Relaxed structures from a DFT study of CO2 adsorbed on hydroxylated wurtzite ZnO(10-10), with 3.0 terminal OH, 3.0 bridging OH and 3.0 H2O per nm²

They can include metastable forms and reference structures, such as a clean host or a free molecule. Learned potentials proposed many of the starting structures, and made any amorphous part.

A slab (CH32O82Zn64), relaxed in r2SCAN+rVV10 with the first 88 atoms held:
179
Lattice="12.9027 0 0 0 10.3924 0 0 0 31" pbc="T T F"
H 1.854 4.167 5.003
H 8.318 4.17 5.008
H 1.847 9.373 5
H 8.319 9.37 5.009
H 6.069 4.037 5.57
H 12.515 4.037 5.569
H 6.075 9.238 5.571
H 12.517 9.236 5.568
O 1.286 4.003 5.761
O 5.088 4.026 5.765
O 7.744 4.007 5.762
O 11.533 4.026 5.764
O 1.282 9.206 5.76
O 5.092 9.226 5.764
O 7.747 9.205 5.763
O 11.533 9.224 5.76
H 4.942 3.122 6.176
H 11.389 3.121 6.174
H 4.946 8.321 6.171
H 11.388 8.32 6.169
H 1.544 2.453 6.562
H 7.999 2.456 6.565
H 1.546 7.647 6.561
H 8.002 7.651 6.565
O 4.84 1.925 7.349
O 11.291 1.925 7.347
Zn 1.596 5.087 7.326
Zn 8.048 5.091 7.327
O 4.841 7.121 7.347
O 11.292 7.121 7.347
Zn 1.595 10.286 7.326
Zn 8.048 10.287 7.33
Zn 4.858 0.016 7.388
Zn 11.307 0.016 7.384
O 1.598 1.899 7.387
O 8.049 1.902 7.389
Zn 4.857 5.213 7.388
Zn 11.308 5.212 7.388
O 1.599 7.095 7.386
O 8.051 7.097 7.39
Zn 3.285 2.573 8.286
Zn 6.37 2.577 8.334
Zn 9.738 2.574 8.288
Zn 12.822 2.575 8.333
O 3.223 4.545 8.29
O 9.675 4.546 8.292
Zn 3.287 7.769 8.285
Zn 6.372 7.772 8.333
Zn 9.739 7.77 8.288
Zn 12.823 7.772 8.332
O 3.223 9.742 8.289
O 9.676 9.742 8.292
O 0.008 4.541 8.365
O 6.46 4.542 8.366
O 0.007 9.737 8.365
O 6.46 9.737 8.367
O 3.217 1.942 10.145
O 9.669 1.943 10.146
O 3.217 7.139 10.144
O 9.669 7.139 10.147
O 0 1.941 10.18
O 6.451 1.942 10.181
Zn 0.002 5.164 10.217
Zn 3.221 5.161 10.169
Zn 6.453 5.164 10.218
Zn 9.673 5.161 10.171
O 0 7.138 10.18
O 6.451 7.138 10.181
Zn 0.001 10.359 10.217
Zn 3.221 10.357 10.169
Zn 6.452 10.36 10.218
Zn 9.673 10.357 10.171
Zn 1.617 2.58 11.08
Zn 4.825 2.575 11.082
Zn 8.068 2.58 11.08
Zn 11.278 2.576 11.082
O 1.624 4.546 11.136
O 4.824 4.545 11.131
O 8.075 4.546 11.136
O 11.277 4.545 11.132
Zn 1.617 7.777 11.079
Zn 4.826 7.771 11.081
Zn 8.068 7.777 11.08
Zn 11.279 7.772 11.082
O 1.623 9.742 11.136
O 4.824 9.74 11.131
O 8.075 9.743 11.136
O 11.276 9.74 11.132
O 1.6 7.158 12.95
O 1.598 1.962 12.952
O 4.842 1.959 12.957
O 8.048 1.963 12.953
O 11.294 1.96 12.956
Zn 1.609 5.189 12.989
Zn 4.839 5.183 12.985
Zn 8.056 5.189 12.989
Zn 11.293 5.183 12.985
O 4.841 7.156 12.956
O 8.045 7.158 12.95
O 11.295 7.156 12.956
Zn 1.608 10.386 12.99
Zn 4.84 10.379 12.985
Zn 8.057 10.387 12.989
Zn 11.293 10.38 12.984
Zn 3.217 2.583 13.878
Zn 6.447 2.58 13.918
Zn 9.668 2.582 13.874
Zn 12.901 2.579 13.916
O 0.003 4.557 13.928
O 3.22 4.556 13.906
O 6.452 4.558 13.928
O 9.672 4.555 13.9
Zn 0.002 7.777 13.911
Zn 3.217 7.779 13.879
Zn 6.446 7.776 13.918
Zn 9.665 7.78 13.866
O 0.001 9.755 13.93
O 3.221 9.752 13.903
O 6.453 9.754 13.929
O 9.672 9.752 13.901
O 3.208 1.96 15.725
O 9.663 1.961 15.723
Zn 9.746 5.188 15.745
O 3.206 7.155 15.724
O 9.652 7.153 15.713
Zn 9.745 10.388 15.745
O 6.447 1.963 15.795
O 12.896 1.964 15.794
Zn 3.297 5.191 15.753
Zn 6.379 5.188 15.788
Zn 12.84 5.188 15.786
O -0.001 7.161 15.787
O 6.445 7.16 15.795
Zn 3.299 10.387 15.751
Zn 6.382 10.383 15.789
Zn 12.837 10.383 15.79
Zn 4.813 2.631 16.702
Zn 11.266 2.644 16.694
O 1.616 4.514 16.698
O 4.831 4.539 16.733
O 8.068 4.513 16.691
O 11.283 4.551 16.732
Zn 4.81 7.827 16.702
Zn 11.262 7.819 16.662
O 1.619 9.71 16.688
O 4.832 9.736 16.733
O 8.071 9.711 16.694
O 11.279 9.733 16.734
Zn 1.62 2.507 16.765
Zn 8.072 2.506 16.762
Zn 1.619 7.708 16.772
Zn 8.069 7.707 16.761
H 1.663 5.068 17.523
H 8.118 5.066 17.516
H 1.664 10.254 17.519
H 8.129 10.262 17.52
H 4.73 0.542 17.915
H 11.173 0.549 17.856
H 4.729 5.741 17.918
H 11.185 5.749 17.908
O 1.932 1.422 18.324
O 4.582 1.446 18.323
O 8.399 1.426 18.323
O 11.045 1.44 18.306
O 1.93 6.617 18.326
O 4.578 6.645 18.324
O 8.39 6.616 18.317
O 11.023 6.653 18.311
H 3.6 1.456 18.517
H 10.063 1.452 18.509
H 3.592 6.654 18.51
H 10.032 6.658 18.488
H 1.356 1.566 19.08
H 7.835 1.578 19.086
H 1.383 6.839 19.084
H 7.856 6.804 19.093
O 12.801 8.984 19.456
C 11.658 9.055 19.663
O 10.524 9.135 19.888
